Relaxed structures from a DFT study of interstitial F in Ge (Fd-3m)

They can include metastable forms and reference structures, such as a clean host or a free molecule. Learned potentials proposed many of the starting structures, and made any amorphous part.

A periodic cell (FGe256, charge -1), relaxed in r2SCAN:
257
Lattice="-11.3521 11.3521 11.3521 11.3521 -11.3521 11.3521 11.3521 11.3521 -11.3521" pbc="T T T"
Ge 7.094 7.096 -7.096
Ge 12.772 7.098 -7.097
Ge 9.931 9.933 -7.096
Ge 7.101 12.772 -7.093
Ge 8.513 5.678 -5.677
Ge 14.178 5.676 -5.675
Ge 5.673 8.511 -5.674
Ge 11.349 8.514 -5.677
Ge 8.516 11.354 -5.674
Ge 5.676 14.191 -5.678
Ge 7.095 4.257 -4.257
Ge 18.44 4.251 -4.251
Ge 4.256 7.092 -4.254
Ge 9.929 7.098 -4.255
Ge 7.092 9.935 -4.258
Ge 12.77 9.932 -4.257
Ge 12.78 4.247 -4.247
Ge 2.835 2.837 -2.836
Ge 8.515 2.839 -2.839
Ge 14.207 2.82 -2.82
Ge 5.675 5.675 -2.837
Ge 11.352 5.676 -2.849
Ge 2.838 8.515 -2.838
Ge 8.51 8.517 -2.839
Ge 14.188 8.512 -2.839
Ge 5.674 11.353 -2.839
Ge 2.838 14.189 -2.839
Ge 8.512 14.189 -2.838
Ge 5.674 17.027 -2.838
Ge 7.097 1.419 -1.419
Ge 12.744 1.419 -1.419
F 15.608 1.419 -1.419
Ge 18.471 1.419 -1.419
Ge 4.256 4.255 -1.419
Ge 9.93 4.265 -1.42
Ge 15.608 4.283 -1.419
Ge 1.42 7.098 -1.419
Ge 7.092 7.098 -1.419
Ge 12.762 7.097 -1.42
Ge 4.256 9.935 -1.419
Ge 9.929 9.935 -1.418
Ge 1.42 12.771 -1.419
Ge 7.092 12.771 -1.419
Ge 4.256 15.607 -1.419
Ge 1.42 18.444 -1.418
Ge 2.836 0.001 -0.001
Ge 8.515 -0.001 0.001
Ge 14.206 0.018 -0.017
Ge 19.879 0.001 -0.001
Ge -0.004 2.839 0.002
Ge 5.676 2.837 -0.001
Ge 11.337 2.837 -0.001
Ge 17.01 2.821 -0.017
Ge 2.837 5.675 -0.001
Ge 8.511 5.679 -0.002
Ge 14.19 5.69 -0.001
Ge 0.002 8.517 0.002
Ge 5.674 8.515 0.001
Ge 11.348 8.516 -0.002
Ge 2.838 11.354 0.002
Ge 8.511 11.353 0.001
Ge 0 14.189 0
Ge 5.674 14.189 0.002
Ge 2.838 17.027 0.001
Ge 0.001 19.863 -0.002
Ge 1.417 -1.417 1.418
Ge 7.095 -1.419 1.42
Ge 12.779 -1.41 1.41
Ge 18.44 -1.413 1.413
Ge -1.419 1.42 1.427
Ge 4.256 1.419 1.418
Ge 9.93 1.418 1.427
Ge 15.608 1.419 1.445
Ge 18.437 4.248 1.41
Ge 1.417 4.257 1.42
Ge 7.095 4.255 1.418
Ge 12.776 4.251 1.414
Ge -1.417 7.098 1.418
Ge 4.256 7.092 1.417
Ge 9.933 7.094 1.42
Ge 1.42 9.935 1.421
Ge 7.094 9.933 1.421
Ge 4.256 12.771 1.422
Ge 1.418 15.609 1.421
Ge 7.092 15.607 1.421
Ge -1.421 18.448 1.42
Ge 2.835 -2.835 2.835
Ge 8.513 -2.84 2.84
Ge 14.178 -2.838 2.838
Ge 19.859 -2.832 2.833
Ge 0.001 0.002 2.841
Ge 5.675 0.001 2.837
Ge 11.351 -0.011 2.838
Ge -2.84 2.849 2.838
Ge 2.837 2.837 2.837
Ge 8.511 2.836 2.841
Ge -0.001 5.678 2.84
Ge 5.676 5.673 2.835
Ge 11.356 5.671 2.833
Ge -2.838 8.514 2.84
Ge 2.839 8.511 2.837
Ge 8.515 8.512 2.838
Ge -0.004 11.354 2.836
Ge 5.676 11.351 2.841
Ge 2.836 14.191 2.841
Ge -0.003 17.03 2.838
Ge 17.026 0.001 2.852
Ge 14.19 2.837 2.852
Ge 7.094 -4.258 4.259
Ge 12.772 -4.26 4.26
Ge 4.256 -1.417 4.255
Ge 9.929 -1.417 4.26
Ge 15.607 -1.427 4.259
Ge 1.42 1.419 4.26
Ge 7.092 1.419 4.26
Ge 12.762 1.418 4.259
Ge -1.417 4.255 4.26
Ge 4.256 4.255 4.255
Ge 9.933 4.257 4.256
Ge 15.609 4.265 4.259
Ge -4.26 7.098 4.26
Ge 1.418 7.096 4.259
Ge 7.092 7.092 4.255
Ge 12.77 7.094 4.256
Ge -1.419 9.933 4.259
Ge 4.257 9.926 4.256
Ge 9.935 9.935 4.255
Ge 1.41 12.772 4.256
Ge 7.101 12.77 4.256
Ge -1.423 15.608 4.255
Ge 4.255 15.617 4.256
Ge 8.507 -5.682 5.682
Ge 14.187 -5.679 5.68
Ge 5.673 -2.836 5.673
Ge 11.349 -2.84 5.676
Ge 2.838 0 5.678
Ge 8.51 -0.001 5.68
Ge 14.188 -0.001 5.674
Ge 0.002 2.84 5.68
Ge 5.674 2.838 5.678
Ge 11.348 2.836 5.678
Ge -2.837 5.678 5.677
Ge 2.839 5.674 5.673
Ge 8.515 5.676 5.675
Ge 14.191 5.679 5.678
Ge -5.676 8.517 5.68
Ge 0.004 8.52 5.682
Ge 5.686 8.515 5.677
Ge 11.351 8.512 5.675
Ge 8.512 11.341 5.677
Ge -2.841 11.354 5.673
Ge 2.838 11.353 5.663
Ge -5.677 14.189 5.678
Ge -0.001 14.201 5.677
Ge 5.674 14.189 5.663
Ge 12.769 -7.097 7.097
Ge 4.255 -4.256 7.088
Ge 9.931 -4.258 7.095
Ge 7.092 -1.42 7.097
Ge 12.77 -1.419 7.094
Ge -1.417 1.419 7.098
Ge 4.256 1.419 7.097
Ge 9.929 1.419 7.097
Ge 15.608 1.419 7.092
Ge -4.258 4.257 7.094
Ge 1.42 4.258 7.097
Ge 7.094 4.258 7.095
Ge 12.772 4.255 7.094
Ge -7.096 7.098 7.098
Ge -1.419 7.096 7.095
Ge 4.257 7.094 7.088
Ge 9.935 7.092 7.097
Ge -4.257 9.935 7.097
Ge 1.424 9.939 7.101
Ge 7.085 9.943 7.105
Ge 12.769 9.933 7.095
Ge -7.096 12.771 7.097
Ge -1.422 12.772 7.088
Ge 4.256 12.771 7.07
Ge 8.527 -8.515 8.516
Ge 5.674 -5.662 8.516
Ge 11.353 -5.673 8.516
Ge 8.516 -2.836 8.516
Ge 0 0 8.516
Ge 5.674 -0.001 8.516
Ge 11.352 0.001 8.514
Ge 2.838 2.839 8.516
Ge 8.512 2.838 8.515
Ge -0.004 5.674 8.516
Ge 5.676 5.679 8.513
Ge 11.354 5.673 8.513
Ge -8.515 8.515 8.516
Ge -2.841 8.511 8.517
Ge 2.838 8.5 8.516
Ge 8.513 8.515 8.503
Ge -5.676 11.353 8.516
Ge -0.015 11.353 8.516
Ge 5.657 11.37 8.532
Ge 11.348 11.351 8.513
Ge 12.767 -9.933 9.934
Ge 9.933 -7.088 9.935
Ge 7.101 -4.256 9.935
Ge 4.256 -1.422 9.933
Ge 9.935 -1.417 9.933
Ge 1.42 1.419 9.933
Ge 7.092 1.419 9.933
Ge -1.423 4.255 9.933
Ge 4.256 4.26 9.933
Ge 9.935 4.255 9.934
Ge -4.26 7.092 9.933
Ge 1.41 7.094 9.935
Ge 7.101 7.094 9.932
Ge -7.096 9.935 9.933
Ge -1.422 9.926 9.935
Ge 4.256 9.907 9.934
Ge 9.933 9.926 9.932
Ge 8.512 -5.676 11.364
Ge 5.676 -2.84 11.354
Ge 2.838 -0.001 11.351
Ge 8.512 0 11.351
Ge 0 2.838 11.351
Ge 5.674 2.839 11.351
Ge -2.842 5.673 11.354
Ge 2.836 5.679 11.353
Ge 8.516 5.674 11.35
Ge -5.677 8.515 11.351
Ge -0.001 8.515 11.364
Ge 5.674 8.5 11.351
Ge 4.257 -4.255 12.779
Ge 1.42 -1.42 12.77
Ge 7.094 -1.42 12.772
Ge -1.418 1.419 12.769
Ge 4.256 1.419 12.77
Ge 9.929 1.419 12.769
Ge 1.418 4.258 12.772
Ge 7.092 4.258 12.77
Ge -7.096 7.098 12.769
Ge -1.423 7.092 12.77
Ge 4.255 7.094 12.779
Ge 5.686 -5.676 14.19
Ge 2.839 -2.836 14.194
Ge 0.002 -0.001 14.187
Ge 5.674 0 14.189
Ge -2.836 2.836 14.189
Ge 2.838 2.838 14.189
Ge 8.51 2.84 14.187
Ge -5.679 5.679 14.189
Ge -0.003 5.676 14.192
Ge 5.673 5.674 14.193
Ge 4.256 -1.417 15.612
Ge 1.42 1.419 15.607
Ge 7.092 1.419 15.607
Ge -1.421 4.257 15.611
Ge 4.256 4.255 15.612
Ge 2.837 0.001 17.03
Ge 0.001 2.836 17.026
Ge -1.419 1.418 18.44
